Relaxed structures: Pnma YCuS2(100) on I4/mcm BaTe2(101)

5 cells of YCuS2(100) on 3 of BaTe2(101), with [011] along [010]; the film is strained by +4.1% and −2.6% in the plane and −0.2% along its normal. The learned potential PET-MAD placed the film on the substrate, for up to three pairs of terminations. DFT then relaxed up to 6 Å on each side of the interface, with the rest of the substrate held and the rest of the film rigid, and the same atoms of each slab alone.

The interface (24 Ba, 30 Cu, 60 S, 48 Te and 30 Y atoms), relaxed in r2SCAN+rVV10:
192
Lattice="3.8305 6.1039 0 -16.5052 6.1039 0 0 0 56" pbc="T T F"
Te -9.403 5.856 7.235
Te -2.625 5.856 7.235
Te -12.352 11.96 7.235
Ba -2.439 2.072 7.963
Ba -12.166 8.176 7.963
Ba -5.387 8.176 7.963
Te -11.795 4.545 8.382
Te -5.017 4.546 8.382
Te 1.762 4.546 8.382
Te -7.003 3.308 10.229
Te -0.224 3.308 10.229
Te -9.951 9.412 10.229
Ba -9.409 5.922 10.701
Ba -2.631 5.922 10.701
Ba -12.357 12.026 10.701
Te -12.812 6.913 11.344
Te -6.034 6.913 11.344
Te 0.745 6.914 11.344
Te -3.099 3.11 12.934
Te -12.825 9.214 12.934
Te -6.047 9.214 12.934
Ba -6.488 4.071 13.568
Ba 0.291 4.071 13.568
Ba -9.436 10.175 13.568
Te -15.606 6.705 14.202
Te -8.828 6.705 14.202
Te -2.049 6.705 14.202
Te -10.927 5.691 15.74
Te -4.148 5.691 15.74
Te 2.631 5.691 15.74
Ba -3.54 2.221 16.374
Ba -13.266 8.325 16.374
Ba -6.488 8.325 16.374
Te -6.929 3.183 17.008
Te -0.15 3.183 17.008
Te -9.877 9.287 17.008
Te -13.707 5.514 18.545
Te -6.929 5.514 18.545
Te -0.15 5.514 18.545
Ba -0.592 0.371 19.179
Ba -10.318 6.475 19.179
Ba -3.54 6.475 19.179
Te -2.931 3.005 19.813
Te -12.658 9.109 19.813
Te -5.88 9.109 19.813
Te -5.03 1.991 21.35
Te -14.757 8.095 21.35
Te -7.979 8.095 21.35
Ba -7.37 4.625 21.984
Ba -0.592 4.625 21.984
Ba -10.318 10.729 21.984
Te -10.759 5.587 22.618
Te -3.981 5.587 22.618
Te 2.798 5.587 22.618
Te -3.953 7.973 24.057
Te -1.016 1.843 24.177
Te -10.786 7.889 24.189
Ba -7.419 8.867 24.746
Ba -4.337 2.675 24.846
Ba -14.2 8.782 24.875
Te -6.665 5.519 25.297
Te -0.678 5.267 25.404
Te -13.537 5.326 25.559
Te -8.659 3.804 26.728
Ba -3.702 6.343 27.195
Ba 2.05 6.127 27.339
Te -11.683 10.048 27.287
Ba -10.878 6.638 27.577
Te -5.667 3.059 28.138
Te -2.875 3.115 28.164
Te -7.087 8.701 28.223
Te -14.404 8.798 28.318
S -8.742 5.829 29.829
S -0.431 5.834 29.814
S -12.64 5.758 29.911
S 3.469 6.051 30.043
S -4.485 6.109 30.076
Y -11.018 10.668 30.732
Y -6.535 4.598 30.811
Y -10.633 4.241 30.903
Y 1.517 4.391 30.869
Y -2.488 4.559 30.901
Cu -9.162 6.826 31.762
Cu -0.449 6.761 31.887
Cu -12.761 6.69 31.966
S -0.487 2.944 32.14
S -4.508 2.959 32.083
S -12.894 9.01 32.098
S -8.957 9.032 32.109
S -4.611 9.114 32.075
Cu -0.375 0.641 32.181
Cu -4.579 6.804 32.219
S -14.763 5.929 33.101
S -10.734 5.875 33.149
Cu -2.527 2.154 33.221
S 1.492 5.938 33.192
S -6.54 5.959 33.189
S -2.494 5.991 33.21
Cu -14.947 8.235 33.24
Cu -2.662 8.307 33.204
Cu -10.993 8.203 33.257
Cu -7.412 7.994 33.467
Y -8.59 4.451 34.397
Y -4.541 4.452 34.428
Y -0.502 4.461 34.434
Y -12.948 10.55 34.419
Y -8.892 10.562 34.432
S -6.594 2.989 35.351
S -2.527 2.989 35.351
S 1.54 2.989 35.351
S -10.898 9.093 35.351
S -6.831 9.093 35.351
S -12.812 6.042 36.59
S -8.745 6.042 36.59
S -4.678 6.042 36.59
S -0.611 6.042 36.59
S 3.456 6.042 36.59
Y -2.415 1.4 37.518
Y -14.853 7.504 37.518
Y -10.786 7.504 37.518
Y -6.719 7.504 37.518
Y -2.652 7.504 37.518
Cu -12.747 5.164 38.693
Cu -8.68 5.164 38.693
Cu -4.613 5.164 38.693
Cu -0.546 5.164 38.693
Cu -12.984 11.268 38.693
S -4.466 2.861 38.809
S -0.399 2.861 38.809
S -12.837 8.965 38.809
S -8.77 8.965 38.809
S -4.703 8.965 38.809
S -14.822 5.952 39.814
S -10.755 5.952 39.814
S -6.688 5.952 39.814
S -2.621 5.952 39.814
S 1.446 5.952 39.814
Cu -6.535 3.65 39.933
Cu -2.468 3.65 39.933
Cu 1.599 3.65 39.933
Cu -10.839 9.753 39.933
Cu -6.771 9.753 39.933
Y -0.37 1.312 41.103
Y -12.808 7.416 41.103
Y -8.741 7.416 41.103
Y -4.674 7.416 41.103
Y -0.607 7.416 41.103
S -6.48 2.772 42.036
S -2.413 2.772 42.036
S 1.654 2.772 42.036
S -10.784 8.876 42.036
S -6.717 8.876 42.036
S -12.7 5.823 43.27
S -8.633 5.823 43.27
S -4.566 5.823 43.27
S -0.499 5.823 43.27
S 3.569 5.823 43.27
Y -10.665 4.377 44.194
Y -6.598 4.377 44.194
Y -2.53 4.377 44.194
Y 1.537 4.377 44.194
Y -10.901 10.481 44.194
Cu -0.283 0.553 45.402
S -4.548 2.863 45.44
S -0.481 2.863 45.44
Cu -12.721 6.657 45.402
Cu -8.654 6.657 45.402
Cu -4.587 6.657 45.402
Cu -0.52 6.657 45.402
S -12.919 8.967 45.44
S -8.851 8.967 45.44
S -4.784 8.967 45.44
S -14.755 5.9 46.5
S -10.687 5.9 46.5
S -6.62 5.9 46.5
S -2.553 5.9 46.5
S 1.514 5.9 46.5
Cu -2.482 2.106 46.668
Cu -14.92 8.209 46.668
Cu -10.853 8.209 46.668
Cu -6.786 8.209 46.668
Cu -2.719 8.209 46.668
Y -8.617 4.258 47.684
Y -4.55 4.258 47.684
Y -0.483 4.258 47.684
Y -12.921 10.362 47.684
Y -8.854 10.362 47.684
S -6.596 3.008 48.741
S -2.529 3.008 48.741
S 1.539 3.008 48.741
S -10.899 9.112 48.741
S -6.832 9.112 48.741

The strained slab of Pnma YCuS2(100) alone (30 Cu, 60 S and 30 Y atoms), relaxed in r2SCAN+rVV10:
120
Lattice="3.8305 6.1039 0 -16.5052 6.1039 0 0 0 32" pbc="T T F"
S -12.735 5.761 6.594
S -8.716 5.835 6.557
S -4.585 5.902 6.614
S -0.532 5.874 6.613
S 3.513 5.855 6.606
Y -10.696 4.497 7.645
Y -10.986 10.681 7.648
Y -6.639 4.65 7.65
Y -2.579 4.617 7.655
Y 1.472 4.594 7.656
Cu -9.043 6.831 8.522
Cu -0.343 0.636 8.699
Cu -12.785 6.708 8.651
Cu -4.629 6.768 8.72
Cu -0.558 6.759 8.707
S -0.516 2.941 8.817
S -4.56 2.96 8.811
S -12.974 9.018 8.813
S -8.934 9.052 8.84
S -4.718 9.077 8.787
Cu -2.563 2.201 9.929
S -10.74 5.94 9.884
S -14.792 5.983 9.895
S -6.559 5.987 9.931
S -2.556 5.997 9.915
S 1.489 5.991 9.91
Cu -15.036 8.294 9.937
Cu -2.779 8.31 9.927
Cu -11.053 8.244 9.964
Cu -7.405 8.031 10.183
Y -8.629 4.454 11.114
Y -4.575 4.46 11.149
Y -0.529 4.464 11.143
Y -12.973 10.565 11.141
Y -8.914 10.582 11.153
S -6.623 3.011 12.069
S -2.556 3.011 12.069
S 1.511 3.011 12.069
S -10.927 9.114 12.069
S -6.86 9.114 12.069
S -12.841 6.063 13.308
S -8.774 6.063 13.308
S -4.707 6.063 13.308
S -0.64 6.063 13.308
S 3.427 6.063 13.308
Y -2.444 1.421 14.236
Y -14.882 7.525 14.236
Y -10.815 7.525 14.236
Y -6.748 7.525 14.236
Y -2.681 7.525 14.236
Cu -12.776 5.185 15.411
Cu -8.709 5.185 15.411
Cu -4.642 5.185 15.411
Cu -0.574 5.185 15.411
Cu -13.012 11.289 15.411
S -4.495 2.883 15.527
S -0.428 2.883 15.527
S -12.866 8.987 15.527
S -8.799 8.987 15.527
S -4.731 8.987 15.527
S -14.851 5.974 16.532
S -10.784 5.974 16.532
S -6.717 5.974 16.532
S -2.65 5.974 16.532
S 1.417 5.974 16.532
Cu -6.564 3.671 16.651
Cu -2.497 3.671 16.651
Cu 1.571 3.671 16.651
Cu -10.867 9.775 16.651
Cu -6.8 9.775 16.651
Y -0.399 1.334 17.821
Y -12.837 7.438 17.821
Y -8.77 7.438 17.821
Y -4.703 7.438 17.821
Y -0.636 7.438 17.821
S -6.509 2.793 18.754
S -2.442 2.793 18.754
S 1.625 2.793 18.754
S -10.813 8.897 18.754
S -6.746 8.897 18.754
S -12.729 5.845 19.988
S -8.662 5.845 19.988
S -4.595 5.845 19.988
S -0.527 5.845 19.988
S 3.54 5.845 19.988
Y -10.694 4.398 20.912
Y -6.627 4.398 20.912
Y -2.559 4.398 20.912
Y 1.508 4.398 20.912
Y -10.93 10.502 20.912
Cu -0.312 0.575 22.12
Cu -12.75 6.678 22.12
Cu -8.683 6.678 22.12
Cu -4.616 6.678 22.12
Cu -0.549 6.678 22.12
S -4.577 2.884 22.158
S -0.51 2.884 22.158
S -12.947 8.988 22.158
S -8.88 8.988 22.158
S -4.813 8.988 22.158
S -14.784 5.922 23.218
S -10.716 5.922 23.218
S -6.649 5.922 23.218
S -2.582 5.922 23.218
S 1.485 5.922 23.218
Cu -2.511 2.127 23.386
Cu -14.949 8.231 23.386
Cu -10.882 8.231 23.386
Cu -6.815 8.231 23.386
Cu -2.748 8.231 23.386
Y -8.646 4.279 24.402
Y -4.579 4.279 24.402
Y -0.512 4.279 24.402
Y -12.95 10.383 24.402
Y -8.883 10.383 24.402
S -6.625 3.029 25.459
S -2.558 3.029 25.459
S 1.51 3.029 25.459
S -10.928 9.133 25.459
S -6.861 9.133 25.459
